Relaxed point defects in ZrAl4C4 (P-3m1)

Each is one defect in a periodic cell, named by the atoms that it adds and removes. Nearby atoms may have rearranged, and its site needn't be the most stable one. Unless it was free, the lattice is the bulk crystal's, which may come from another functional.

One interstitial O atom (Al56C56OZr14), relaxed in PBEsol with the lattice free:
127
Lattice="1.6503 -8.6679 -0.0014 -10.0147 11.5355 -0.0029 -3.3139 17.3297 -21.9517" pbc="T T T"
Zr -3.316 13.478 -20.629
Zr -8.332 16.355 -20.63
Zr -4.982 16.365 -20.629
Zr -9.998 19.241 -20.631
Zr -6.649 19.251 -20.628
Zr -11.664 22.128 -20.63
Zr -8.316 22.137 -20.628
C -3.328 9.623 -19.247
C -4.996 12.509 -19.249
C -6.662 15.395 -19.248
C -3.312 15.405 -19.248
C -8.329 18.282 -19.25
C -9.995 21.168 -19.248
C -11.66 24.054 -19.248
Al -3.325 11.552 -18.36
Al -8.339 14.426 -18.356
Al -4.989 14.436 -18.362
Al -10.006 17.311 -18.363
Al -6.658 17.322 -18.364
Al -11.671 20.198 -18.363
Al -8.326 20.208 -18.36
C -6.678 11.541 -16.421
C -3.326 11.552 -16.419
C -8.338 14.427 -16.412
C -4.986 14.434 -16.424
C -10.005 17.311 -16.422
C -6.659 17.325 -16.426
C -11.674 20.197 -16.421
Al -1.665 6.73 -16.118
Al -3.336 9.62 -16.125
Al -5.007 12.505 -16.119
Al -10.015 15.382 -16.112
Al -6.662 15.393 -16.113
Al -8.337 18.28 -16.122
Al -10.004 21.165 -16.108
Al -5.011 8.659 -14.293
Al -1.67 8.658 -14.277
Al -6.675 11.539 -14.268
Al -3.334 11.548 -14.281
Al -8.332 14.43 -14.251
Al -4.981 14.432 -14.278
Al -10.003 17.315 -14.272
C -1.665 6.73 -13.916
C -6.683 9.609 -13.925
C -3.34 9.621 -13.937
C -8.356 12.492 -13.921
C -5.007 12.506 -13.92
C -10.021 15.383 -13.923
C -6.65 15.401 -13.948
Al -1.676 6.697 -11.984
Al -4.917 6.778 -12.029
Al -6.682 9.587 -12
Al -3.416 9.605 -12.023
Al -8.439 12.331 -12.017
Al -5.044 12.512 -11.991
Al -10.193 15.399 -12.02
O -9.135 13.974 -11.303
C -1.781 2.889 -10.99
C -3.266 5.75 -10.985
C -1.718 8.573 -10.989
C -4.969 8.724 -10.986
C -6.745 11.54 -10.997
C -9.986 17.271 -10.996
C -7.901 14.673 -10.81
Al -1.663 4.816 -9.972
Al -3.325 7.659 -9.99
Al -6.599 7.769 -9.964
Al -8.363 10.546 -9.979
Al -5.038 10.604 -9.997
Al -10.295 13.298 -9.985
Al -6.564 13.484 -9.956
C -3.315 7.703 -8.061
C -8.333 10.579 -8.058
C -4.981 10.596 -8.066
C -9.999 13.468 -8.107
C -4.969 4.794 -8.028
C -1.641 4.821 -8.05
C -6.656 7.727 -8.032
Al -6.659 5.775 -7.816
Al -1.665 2.897 -7.707
Al -3.313 5.776 -7.694
Al -8.34 8.653 -7.707
Al -4.98 8.672 -7.704
Al -10.005 11.53 -7.709
Al -6.66 11.539 -7.709
Al -1.663 -0.962 -5.86
Al -3.332 1.926 -5.864
Al -4.998 4.81 -5.893
Al -1.643 4.82 -5.859
Al -6.658 7.695 -5.894
Al -8.328 10.579 -5.863
Al -9.982 13.478 -5.882
C -5.009 2.878 -5.559
C -1.653 2.886 -5.569
C -6.67 5.768 -5.578
C -3.321 5.776 -5.556
C -8.338 8.651 -5.558
C -4.986 8.665 -5.558
C -10.004 11.545 -5.574
Al -3.341 -0.005 -3.622
Al -5.006 2.883 -3.622
Al -1.653 2.887 -3.625
Al -6.669 5.769 -3.634
Al -3.324 5.775 -3.62
Al -8.334 8.651 -3.622
Al -10.004 11.543 -3.628
C 0 -3.853 -2.735
C -1.667 -0.964 -2.735
C -3.333 1.922 -2.735
C -8.348 4.799 -2.739
C -5.001 4.808 -2.732
C -6.666 7.693 -2.732
C -8.334 10.581 -2.736
Zr -3.347 -1.934 -1.356
Zr 0.003 -1.924 -1.355
Zr -5.013 0.953 -1.355
Zr -1.663 0.962 -1.354
Zr -6.679 3.84 -1.357
Zr -3.329 3.848 -1.354
Zr -8.344 6.724 -1.357
C -0.008 -5.779 -0.015
C -1.674 -2.893 -0.016
C -3.34 -0.006 -0.016
C -8.356 2.871 -0.018
C -5.007 2.88 -0.016
C -6.674 5.766 -0.016
C -8.34 8.652 -0.017
